Relaxed crystal structures

TlSnO3 (R-3), relaxed in r2SCAN+rVV10:
{"group": "R-3", "cell": {"a": 5.531, "c": 16.622}, "sites": [["Tl", "6c", 0, 0, 0.37], ["Sn", "6c", 0, 0, 0.1611], ["O", "18f", 0.3239, 0.0393, 0.2353]]}

VGa3Sn (R-3m), relaxed in r2SCAN:
{"group": "R-3m", "cell": {"a": 8.173, "c": 5.192}, "sites": [["V", "3a", 0, 0, 0], ["Sn", "3b", 0, 0, 0.5], ["Ga", "9d", 0.5, 0, 0.5]]}

Mg3RuSn (R-3m), relaxed in r2SCAN+rVV10:
{"group": "R-3m", "cell": {"a": 8.876, "c": 5.09}, "sites": [["Ru", "3a", 0, 0, 0], ["Sn", "3b", 0, 0, 0.5], ["Mg", "9d", 0.5, 0, 0.5]]}

RuCd3Sn (R-3m), relaxed in r2SCAN+rVV10:
{"group": "R-3m", "cell": {"a": 8.983, "c": 5.053}, "sites": [["Ru", "3a", 0, 0, 0], ["Sn", "3b", 0, 0, 0.5], ["Cd", "9d", 0.5, 0, 0.5]]}

RuHg3Sn (R-3m), relaxed in r2SCAN+rVV10:
{"group": "R-3m", "cell": {"a": 9.032, "c": 5.053}, "sites": [["Ru", "3a", 0, 0, 0], ["Sn", "3b", 0, 0, 0.5], ["Hg", "9d", 0.5, 0, 0.5]]}

NbIn3Sn (R-3m), relaxed in r2SCAN+rVV10:
{"group": "R-3m", "cell": {"a": 9.222, "c": 5.459}, "sites": [["Nb", "3a", 0, 0, 0], ["Sn", "3b", 0, 0, 0.5], ["In", "9d", 0.5, 0, 0.5]]}

NbTl3Sn (R-3m), relaxed in r2SCAN:
{"group": "R-3m", "cell": {"a": 9.481, "c": 5.511}, "sites": [["Nb", "3a", 0, 0, 0], ["Sn", "3b", 0, 0, 0.5], ["Tl", "9d", 0.5, 0, 0.5]]}

InSnO3 (R-3), relaxed in r2SCAN:
{"group": "R-3", "cell": {"a": 5.402, "c": 17.945}, "sites": [["In", "6c", 0, 0, 0.3838], ["Sn", "6c", 0, 0, 0.1655], ["O", "18f", 0.3316, 0.023, 0.2293]]}

GaSnO3 (R-3), relaxed in r2SCAN:
{"group": "R-3", "cell": {"a": 5.408, "c": 12.857}, "sites": [["Ga", "6c", 0, 0, 0.3537], ["Sn", "6c", 0, 0, 0.1159], ["O", "18f", 0.2562, -0.0448, 0.2458]]}

Ba3SnO (Cmcm), relaxed in r2SCAN:
{"group": "Cmcm", "cell": {"a": 4.207, "b": 14.472, "c": 10.936}, "sites": [["Sn", "4c", 0, 0.2494, 0.25], ["O", "4a", 0, 0, 0], ["Ba", "4c", 0, 0.961, 0.25], ["Ba", "8f", 0, 0.6258, 0.0364]]}

SnSb3Te (R-3m), relaxed in r2SCAN+rVV10:
{"group": "R-3m", "cell": {"a": 4.327, "c": 58.55}, "sites": [["Sb", "6c", 0, 0, 0.3462], ["Sn", "6c", 0, 0, 0.0493], ["Te", "6c", 0, 0, 0.2572], ["Sb", "6c", 0, 0, 0.4545], ["Sb", "6c", 0, 0, 0.1469]]}
